Relaxed structures: C2/c Nb2O5(001) on P63/mmc MoTe2(0001)

3 cells of Nb2O5(001) on 8 of MoTe2(0001), with [130] along [5-4-10]; the film is strained by −2.9% and −3.8% in the plane and +3.5% along its normal. The learned potential PET-MAD placed the film on the substrate, for up to three pairs of terminations. DFT then relaxed up to 6 Å on each side of the interface, with the rest of the substrate held and the rest of the film rigid, and the same atoms of each slab alone.

The strained slab of C2/c Nb2O5(001) alone (42 Nb and 105 O atoms), relaxed in r2SCAN+rVV10:
147
Lattice="-1.7729 9.2123 0 -8.8645 -3.0708 0 0 0 33.6" pbc="T T F"
O -6.329 0.173 6.862
O -3.963 4.266 6.861
O -10.465 5.29 6.862
O -8.445 -1.374 7.807
O -6.08 2.721 7.806
O -3.717 6.815 7.807
O -2.902 1.887 7.992
O -9.402 2.911 7.992
O -7.039 7.006 7.992
Nb -6.599 -0.789 8.232
Nb -4.234 3.305 8.232
Nb -1.871 7.399 8.232
Nb -1.2 1.427 8.681
Nb -7.7 2.451 8.68
Nb -5.337 6.546 8.681
O -1.234 -0.333 9.26
O -7.735 0.69 9.26
O -5.37 4.785 9.26
O -5.267 0.047 9.568
O -2.903 4.142 9.568
O -9.404 5.165 9.568
O -0.966 2.334 10.195
O -7.466 3.358 10.194
O -5.103 7.452 10.195
O -7.305 -1.508 10.62
O -4.941 2.586 10.62
O -2.577 6.681 10.62
O -2.922 0.634 11.197
Nb -4.807 0.762 11.178
O -9.423 1.657 11.198
Nb -2.443 4.856 11.178
O -7.059 5.752 11.197
Nb -8.944 5.88 11.178
Nb -8.317 0.085 11.336
Nb -5.953 4.179 11.336
Nb -3.589 8.273 11.336
O -6.723 0.937 11.947
O -4.359 5.031 11.947
O -1.995 9.125 11.947
O -4.905 -0.842 12.433
O -2.541 3.253 12.433
O -9.041 4.276 12.433
O -8.818 -0.653 12.894
O -6.454 3.441 12.894
O -4.09 7.536 12.894
O -4.599 1.617 13.333
O -2.235 5.712 13.333
O -8.736 6.735 13.333
Nb -8.896 -2.328 14.044
Nb -5.373 -1.634 13.992
O -1.912 0.913 14.025
Nb -6.532 1.766 14.044
O -8.413 1.937 14.025
Nb -3.009 2.46 13.992
Nb -9.51 3.483 13.992
Nb -4.168 5.861 14.044
O -6.049 6.031 14.025
O -6.445 -0.045 14.697
O -4.081 4.05 14.697
O -1.717 8.144 14.697
O -4.002 -0.724 15.209
O -1.638 3.37 15.209
O -8.139 4.394 15.209
O -8.45 -1.541 15.596
O -6.086 2.553 15.596
O -3.723 6.647 15.596
O -3.64 1.872 16.113
O -1.276 5.966 16.113
O -7.776 6.99 16.113
Nb -7.079 -0.634 16.818
O -1.675 -0.117 16.781
Nb -3.558 0.059 16.764
O -8.176 0.907 16.781
Nb -4.715 3.46 16.818
Nb -1.194 4.154 16.764
O -5.812 5.002 16.781
Nb -7.695 5.178 16.764
Nb -2.351 7.555 16.818
O -5.486 0.209 17.473
O -3.123 4.303 17.473
O -9.623 5.327 17.473
O -1.302 2.52 17.976
O -7.802 3.543 17.976
O -5.439 7.638 17.976
O -7.585 -1.386 18.374
O -5.221 2.708 18.374
O -2.857 6.802 18.374
O -3.399 0.925 18.873
O -1.036 5.019 18.873
O -7.536 6.043 18.873
Nb -1.809 1.767 19.532
Nb -8.31 2.791 19.532
Nb -5.946 6.885 19.532
O -0.713 0.221 19.566
Nb -5.333 1.073 19.584
O -7.213 1.244 19.566
Nb -2.969 5.168 19.584
O -4.85 5.339 19.566
Nb -9.469 6.191 19.584
O -5.245 -0.737 20.238
O -2.881 3.357 20.238
O -9.382 4.381 20.238
O -9.303 -0.393 20.75
O -6.939 3.701 20.75
O -4.575 7.796 20.75
O -7.235 -2.232 21.143
O -4.871 1.863 21.143
O -2.507 5.957 21.143
O -2.432 1.188 21.657
O -8.933 2.211 21.657
O -6.569 6.306 21.657
Nb -2.382 -0.61 22.28
Nb -8.883 0.413 22.28
Nb -6.519 4.508 22.28
Nb -5.907 -1.344 22.429
O -6.965 0.211 22.393
Nb -3.543 2.75 22.429
Nb -10.044 3.774 22.429
O -4.601 4.306 22.393
O -2.238 8.4 22.393
O -4.27 -0.53 23.012
O -1.906 3.564 23.012
O -8.406 4.588 23.012
O -8.836 -1.324 23.409
O -6.472 2.77 23.409
O -4.108 6.865 23.409
O -6.299 -2.081 24.048
O -3.935 2.013 24.048
O -1.571 6.107 24.048
O -2.134 0.197 24.365
O -8.634 1.22 24.365
O -6.27 5.315 24.365
Nb -0.618 1.098 24.93
Nb -7.119 2.121 24.93
Nb -4.755 6.215 24.93
Nb -3.987 0.434 25.368
Nb -1.623 4.529 25.368
Nb -8.124 5.552 25.368
O -5.892 0.844 25.612
O -3.529 4.938 25.612
O -10.029 5.962 25.612
O -1.202 2.63 25.814
O -7.703 3.653 25.814
O -5.339 7.748 25.814
O -3.341 1.144 26.768
O -9.841 2.167 26.768
O -7.478 6.262 26.768
